Relaxed point defects in Cs2MgBr4 (Pnma)

Each is one defect in a periodic cell, named by the atoms that it adds and removes. Nearby atoms may have rearranged, and its site needn't be the most stable one. Unless it was free, the lattice is the bulk crystal's, which may come from another functional.

One Mg vacancy (Br48Cs24Mg11), relaxed in r2SCAN+rVV10:
83
Lattice="-10.2163 0 0 -20.4327 0 -13.5673 0 -23.1522 0" pbc="T T T"
Br -28.845 -18.09 -12.912
Mg -23.089 -21.344 -12.662
Mg -23.187 -13.534 -12.58
Mg -23.116 -5.721 -12.491
Cs -19.13 -13.551 -12.408
Br -25.549 -21.59 -12.263
Br -25.657 -13.501 -12.32
Br -18.547 -9.819 -12.28
Cs -19.056 -5.827 -12.213
Br -25.581 -5.684 -12.158
Br -18.378 -1.957 -12.003
Br -22.026 -0.22 -11.756
Br -22.158 -7.834 -11.651
Br -22.165 -15.557 -11.594
Br -22.362 -19.292 -11.532
Br -22.233 -11.543 -11.475
Cs -18.939 -21.351 -11.439
Cs -25.49 -17.385 -11.39
Cs -25.316 -9.612 -11.245
Br -22.091 -3.897 -11.198
Cs -25.144 -2.024 -11.206
Cs -20.154 -17.718 -9.259
Br -17.398 -15.29 -9.324
Br -17.164 -7.384 -9.153
Br -17.012 -19.377 -9.095
Cs -20.209 -9.507 -9.118
Cs -20.201 -1.664 -8.917
Br -17.045 -11.3 -8.751
Cs -13.894 -21.003 -8.526
Br -17.006 -3.348 -8.369
Br -13.457 -17.177 -8.28
Br -20.63 -21.311 -8.243
Cs -14.036 -13.479 -8.208
Br -20.634 -13.163 -8.159
Cs -13.936 -5.647 -8.234
Br -13.447 -9.369 -8.054
Br -13.413 -1.694 -8.069
Mg -18.178 -13.363 -7.969
Br -20.51 -5.549 -8.017
Mg -18.046 -5.541 -7.759
Br -16.96 -22.814 -7.174
Cs -16.725 -17.339 -6.183
Mg -12.705 -17.399 -5.922
Br -17.278 -13.661 -5.672
Mg -12.594 -9.654 -5.74
Mg -12.733 -1.993 -5.717
Br -10.25 -17.304 -5.634
Br -17.39 -21.178 -5.527
Cs -16.699 -9.713 -5.379
Br -10.131 -9.625 -5.445
Br -17.261 -5.983 -5.439
Br -10.275 -1.99 -5.26
Br -13.77 -19.471 -5.069
Br -13.611 -11.738 -4.886
Br -13.679 -4.11 -4.87
Cs -10.692 -21.343 -4.753
Br -13.7 -15.468 -4.757
Cs -16.853 -2.299 -4.732
Cs -10.515 -13.634 -4.561
Br -13.536 -7.817 -4.39
Cs -10.489 -5.834 -4.395
Br -13.752 -0.154 -4.439
Br -8.036 -19.287 -3.34
Cs -5.379 -13.56 -2.436
Cs -5.287 -21.232 -2.276
Br -8.483 -15.457 -2.164
Br -8.494 -11.659 -2.241
Cs -5.381 -5.835 -2.24
Br -8.441 -23.021 -1.957
Br -8.527 -7.652 -1.973
Br -8.515 -3.867 -1.91
Mg -7.4 -17.587 -1.553
Br -4.938 -17.473 -1.463
Cs -11.631 -1.804 -1.544
Br -12.075 -21.104 -1.436
Br -12.139 -13.484 -1.357
Cs -11.636 -9.675 -1.387
Cs -11.565 -17.377 -1.31
Br -5.073 -9.699 -1.35
Br -1.943 -5.535 -1.271
Br -5.064 -2.047 -1.257
Mg -7.534 -9.721 -1.052
Mg -7.513 -1.86 -0.821
